Relaxed structures from a DFT study of Ti(NH)Br3 adsorbed on N/Ti-terminated TiN(100)

They can include metastable forms and reference structures, such as a clean host or a free molecule. Learned potentials proposed many of the starting structures, and made any amorphous part.

A slab (Br3HN49Ti49), relaxed in rev-vdW-DF2 with the first 48 atoms held:
102
Lattice="10.7848 0 0 -4.148 9.9552 0 0 0 25" pbc="T T F"
N 0.01 0 6
Ti 2.084 0.415 6
N 4.158 0.83 6
Ti 6.232 1.244 6
N 8.306 1.659 6
Ti -0.405 2.074 6
N 1.669 2.489 6
Ti 3.743 2.904 6
N 5.817 3.318 6
Ti 7.891 3.733 6
N -0.82 4.148 6
Ti 1.254 4.563 6
N 3.328 4.978 6
Ti 5.402 5.392 6
N 7.476 5.807 6
Ti -1.234 6.222 6
N 0.84 6.637 6
Ti 2.914 7.052 6
N 4.988 7.466 6
Ti 7.062 7.881 6
N -1.649 8.296 6
Ti 0.425 8.711 6
N 2.499 9.126 6
Ti 4.573 9.54 6
Ti 0.01 0 8.115
N 2.084 0.415 8.115
Ti 4.158 0.83 8.115
N 6.232 1.244 8.115
Ti 8.306 1.659 8.115
N -0.405 2.074 8.115
Ti 1.669 2.489 8.115
N 3.743 2.904 8.115
Ti 5.817 3.318 8.115
N 7.891 3.733 8.115
Ti -0.82 4.148 8.115
N 1.254 4.563 8.115
Ti 3.328 4.978 8.115
N 5.402 5.392 8.115
Ti 7.476 5.807 8.115
N -1.234 6.222 8.115
Ti 0.84 6.637 8.115
N 2.914 7.052 8.115
Ti 4.988 7.466 8.115
N 7.062 7.881 8.115
Ti -1.649 8.296 8.115
N 0.425 8.711 8.115
Ti 2.499 9.126 8.115
N 4.573 9.54 8.115
Ti 2.118 0.39 10.223
Ti 6.217 1.212 10.217
N 8.304 1.658 10.243
Ti -0.397 2.067 10.208
N 1.669 2.486 10.238
Ti 3.746 2.879 10.217
N 5.818 3.317 10.241
Ti 7.892 3.735 10.216
N -0.821 4.149 10.24
Ti 1.25 4.585 10.218
N 3.328 4.98 10.238
Ti 5.398 5.401 10.209
N 7.48 5.809 10.241
Ti -1.218 6.25 10.224
Ti 2.879 7.081 10.217
N 4.986 7.468 10.241
Ti 7.089 7.889 10.222
Ti 4.536 9.53 10.227
N -4.139 9.954 10.244
N 4.161 0.819 10.26
N 0.838 6.646 10.261
N -1.635 8.298 10.268
N 2.492 9.125 10.265
Ti 0.434 8.713 10.415
Ti 0.001 0.011 12.231
Ti 8.311 1.675 12.231
Ti 1.652 2.495 12.224
Ti 5.832 3.338 12.228
Ti -0.834 4.133 12.23
Ti 3.346 4.966 12.222
Ti 7.474 5.794 12.233
Ti 5 7.454 12.227
N 2.067 0.428 12.334
N 6.247 1.281 12.313
N 3.738 2.939 12.328
N 1.259 4.526 12.328
N -1.246 6.197 12.338
N 2.938 7.027 12.309
N 7.033 7.873 12.335
Ti 4.137 0.922 12.355
N -0.406 2.073 12.372
N 7.891 3.732 12.379
N 5.404 5.394 12.374
Ti 0.853 6.541 12.356
Ti -1.724 8.279 12.38
N 4.598 9.547 12.377
N 0.431 8.711 12.512
Ti 2.568 9.139 12.482
Ti 0.593 8.744 14.469
N 2.398 9.105 14.472
Br 4.136 1.215 15.022
Br 0.967 6.272 15.024
Br -1.959 8.234 15.034
H 3.138 9.25 15.166

A slab (Br3HN49Ti49), relaxed in rev-vdW-DF2 with the first 48 atoms held:
102
Lattice="10.7848 0 0 -4.148 9.9552 0 0 0 25" pbc="T T F"
N 0.01 0 6
Ti 2.084 0.415 6
N 4.158 0.83 6
Ti 6.232 1.244 6
N 8.306 1.659 6
Ti -0.405 2.074 6
N 1.669 2.489 6
Ti 3.743 2.904 6
N 5.817 3.318 6
Ti 7.891 3.733 6
N -0.82 4.148 6
Ti 1.254 4.563 6
N 3.328 4.978 6
Ti 5.402 5.392 6
N 7.476 5.807 6
Ti -1.234 6.222 6
N 0.84 6.637 6
Ti 2.914 7.052 6
N 4.988 7.466 6
Ti 7.062 7.881 6
N -1.649 8.296 6
Ti 0.425 8.711 6
N 2.499 9.126 6
Ti 4.573 9.54 6
Ti 0.01 0 8.115
N 2.084 0.415 8.115
Ti 4.158 0.83 8.115
N 6.232 1.244 8.115
Ti 8.306 1.659 8.115
N -0.405 2.074 8.115
Ti 1.669 2.489 8.115
N 3.743 2.904 8.115
Ti 5.817 3.318 8.115
N 7.891 3.733 8.115
Ti -0.82 4.148 8.115
N 1.254 4.563 8.115
Ti 3.328 4.978 8.115
N 5.402 5.392 8.115
Ti 7.476 5.807 8.115
N -1.234 6.222 8.115
Ti 0.84 6.637 8.115
N 2.914 7.052 8.115
Ti 4.988 7.466 8.115
N 7.062 7.881 8.115
Ti -1.649 8.296 8.115
N 0.425 8.711 8.115
Ti 2.499 9.126 8.115
N 4.573 9.54 8.115
N 0.012 0.002 10.24
Ti 2.1 0.421 10.218
Ti 6.204 1.274 10.218
N 8.299 1.66 10.243
Ti -0.401 2.072 10.216
Ti 7.847 3.719 10.232
N -0.824 4.147 10.242
Ti 1.287 4.558 10.215
Ti 5.38 5.36 10.218
N 7.472 5.806 10.245
Ti -1.225 6.224 10.211
N 0.84 6.636 10.237
Ti 2.914 7.022 10.215
N 4.988 7.463 10.241
Ti 7.063 7.886 10.218
N -1.65 8.295 10.239
Ti 0.419 8.727 10.216
N 2.499 9.127 10.241
Ti 4.57 9.552 10.211
N 4.157 0.837 10.258
N 1.682 2.49 10.267
N 5.814 3.319 10.266
N 3.331 4.967 10.257
Ti 3.773 2.912 10.387
Ti 8.314 1.65 12.233
Ti -0.829 4.157 12.226
Ti 7.478 5.821 12.232
Ti 0.83 6.636 12.225
Ti 4.994 7.481 12.228
Ti -1.658 8.288 12.232
Ti 2.508 9.117 12.223
Ti -4.142 9.943 12.231
N 2.061 0.402 12.337
N 6.252 1.219 12.32
Ti 1.622 2.477 12.267
N 1.229 4.561 12.333
N 5.413 5.427 12.322
N 2.908 7.082 12.313
N 0.431 8.679 12.315
Ti 4.164 0.774 12.358
N -0.404 2.072 12.381
N 7.921 3.741 12.367
Ti 3.315 5.029 12.36
N -1.237 6.22 12.374
N 7.059 7.881 12.378
N 4.571 9.54 12.374
Ti 5.857 3.327 12.466
N 3.734 2.9 12.597
N 5.835 3.324 14.479
Ti 4.084 2.972 14.745
Br 4.094 0.409 14.943
Br 3.111 5.343 14.942
H 6.566 3.476 15.18
Br 3.824 2.921 17.185
